Relaxed surfaces of ZnSeAlAs2Ga (P3m1)

Miller indices refer to the conventional cell with roughly a = 4.0 Å, c = 9.8 Å. A slab's termination, or an adsorbate's site, needn't be the most stable one. Unless it was free, the lattice is the bulk crystal's, which may come from another functional.

A (11-20) slab (6 Al, 12 As, 6 Ga, 6 Se and 6 Zn atoms), relaxed in r2SCAN:
36
Lattice="6.9436 0 0 0 9.8268 0 0 0 23.9622" pbc="T T F"
As 4.707 4.096 6.732
As 0.077 7.32 6.735
Se 2.289 0.952 6.832
Ga 4.905 6.427 7.441
Zn 0.211 9.595 7.422
Al 2.608 3.205 7.467
Zn 3.399 0.066 8.861
Al 5.691 3.391 8.861
Ga 1.062 6.665 8.887
Se 5.713 0.957 9
As 1.066 4.183 9.023
As 3.38 7.481 8.988
Se 2.251 0.958 10.944
As 4.567 4.168 10.924
As 6.884 7.452 10.948
Zn 6.872 0.039 11.029
Al 2.243 3.392 11.033
Ga 4.559 6.658 11.007
Zn 3.4 0.039 12.933
Al 5.715 3.392 12.93
Se 5.723 0.958 13.018
As 1.095 4.168 13.039
Ga 1.087 6.658 12.956
As 3.412 7.452 13.014
As 4.538 4.183 14.939
Se 2.242 0.957 14.963
As 6.852 7.481 14.974
Zn 6.871 0.066 15.101
Al 2.219 3.391 15.102
Ga 4.534 6.665 15.075
Al 6.08 3.205 16.495
Ga 1.433 6.427 16.521
Zn 3.683 9.595 16.541
Se 5.761 0.952 17.13
As 1.235 4.096 17.23
As 3.548 7.32 17.227

A (01-14) slab (6 Al, 12 As, 6 Ga, 6 Se and 6 Zn atoms), relaxed in r2SCAN with the first 12 atoms held:
36
Lattice="4.0089 0 0 0 17.0124 0 0 0 24.0503" pbc="T T F"
Ga 0 0.029 11.012
As 2.004 1.438 11.024
Se 2.004 7.14 10.981
Al 0 11.379 11.001
As 2.004 12.774 11.032
Zn 0 5.663 11.064
Ga 2.004 2.863 13.018
As 0 4.272 13.03
Se 0 9.974 12.986
Al 2.004 14.213 13.007
As 0 15.608 13.038
Zn 2.004 8.497 13.07
Se 2.004 1.589 6.791
As 2.004 7.213 6.841
As 2.004 12.955 6.814
Zn 0 0.412 7.427
Al 0 6.075 7.527
Ga 0 11.783 7.464
Zn 2.004 2.699 8.943
Al 2.004 8.502 8.929
Se 0 4.238 9.006
As 0 9.912 9.033
Ga 2.004 14.219 8.965
As 0 15.623 9.011
Al 0 0.04 15.038
As 2.004 7.066 15.009
Se 2.004 12.75 14.969
As 2.004 1.424 15.059
Ga 0 5.65 15.099
Zn 0 11.214 15.194
Zn 2.004 14.582 16.491
Al 2.004 3.29 16.615
Ga 2.004 8.884 16.597
Se 0 15.745 17.112
As 0 4.441 17.276
As 0 10.045 17.299

A (01-13) slab (5 Al, 10 As, 5 Ga, 5 Se and 5 Zn atoms), relaxed in r2SCAN with the first 10 atoms held:
30
Lattice="4.0089 0 0 -2.0044 14.3195 0 0 0 25.2388" pbc="T T F"
Zn 2.004 2.52 10.997
Se 0 3.993 11.121
Al 2.004 8.187 11.735
As 0 9.565 11.961
Ga 2.004 13.793 12.539
As 2.004 0.867 12.748
Zn 0 5.045 13.379
Se 2.004 6.519 13.504
Al 0 10.713 14.118
As 2.004 12.09 14.344
As 0 4.744 6.998
Al 2.004 3.55 7.484
As 0 10.292 7.745
Ga 2.004 9.038 8.225
Se 2.004 1.43 8.558
Zn 0 0.133 9.03
Al 0 5.644 9.31
As 2.004 7.014 9.57
Ga 0 11.18 10.076
As 2.004 12.561 10.38
Ga 2.004 1.905 15.066
As 0 3.329 15.052
Se 0 9.003 15.848
Zn 2.004 7.485 15.91
Al 2.004 13.409 16.521
As 2.004 0.399 16.926
Ga 0 4.918 16.875
Zn 0 10.693 17.587
As 2.004 5.95 17.756
Se 2.004 11.706 18.34

A (11-22) slab (6 Al, 12 As, 6 Ga, 6 Se and 6 Zn atoms), relaxed in r2SCAN with the first 14 atoms held:
36
Lattice="6.9436 0 0 0 10.6131 0 0 0 24.7811" pbc="T T F"
As 1.157 3.062 10.387
Zn 0 9.091 10.682
Se 2.315 9.944 11.03
Ga 1.157 5.36 11.325
As 3.472 6.104 11.628
Al 2.315 1.582 11.948
As 4.629 2.305 12.243
Zn 3.472 8.334 12.538
Se 5.786 9.187 12.886
Ga 4.629 4.603 13.18
As 0 5.347 13.484
Al 5.786 0.825 13.804
As 1.157 1.548 14.099
Zn 0 7.577 14.394
Se 2.438 0.901 7.155
As 3.644 7.546 7.672
Zn 0.585 10.034 7.664
Ga 1.318 7.77 8.042
As 4.796 3.853 8.289
Al 2.729 2.739 8.571
Zn 3.561 9.771 8.616
Se 5.764 0.124 9.236
Ga 4.544 6.06 9.369
As 6.885 6.82 9.822
Al 5.742 2.434 10.007
Se 2.296 8.491 14.859
Ga 1.108 3.788 15.108
As 3.499 4.63 15.433
Al 2.124 0.15 15.776
As 4.457 0.811 15.914
Zn 3.869 6.961 15.897
Ga 5.041 3.086 16.482
Se 5.973 7.734 16.784
Al 6.094 10.085 16.984
As 0.287 3.184 17.446
As 0.955 0.778 17.878
